Relaxed surfaces of SiCoFe6 (R-3m)

Miller indices refer to the conventional cell with roughly a = 8.0 Å, c = 4.9 Å. A slab's termination, or an adsorbate's site, needn't be the most stable one. Unless it was free, the lattice is the bulk crystal's, which may come from another functional.

A (02-21) slab (4 Co, 24 Fe and 4 Si atoms, net moment 71.6 μB), relaxed in r2SCAN with the first 16 atoms held:
32
Lattice="5.6832 0 0 0.0376 5.6831 0 0 0 24.0852" pbc="T T F"
Fe 1.44 1.411 9.911
Co 4.281 1.411 9.911
Fe 1.458 4.253 9.911
Fe 4.3 4.253 9.911
Si 0 0 11.332
Fe 2.842 0 11.332
Fe 0.019 2.842 11.332
Fe 2.86 2.842 11.332
Fe 1.421 1.43 12.753
Fe 4.262 1.43 12.753
Co 1.44 4.272 12.753
Fe 4.281 4.272 12.753
Fe 2.823 0.019 14.174
Fe 5.664 0.019 14.174
Si 2.842 2.86 14.174
Fe 5.683 2.86 14.174
Fe 4.385 1.307 7.003
Fe 1.344 1.401 7.053
Fe 4.311 4.348 7.053
Co 1.55 4.161 7.188
Fe 2.861 0.007 8.465
Si 2.927 2.774 8.499
Fe 5.694 2.822 8.465
Fe 0.073 5.647 8.484
Fe 1.415 1.445 15.63
Co 4.239 1.453 15.6
Fe 4.267 4.277 15.63
Fe 1.425 4.286 15.655
Si 5.617 0.067 16.935
Fe 2.827 2.875 16.891
Fe 2.87 0.045 17.001
Fe 5.657 2.813 17.001
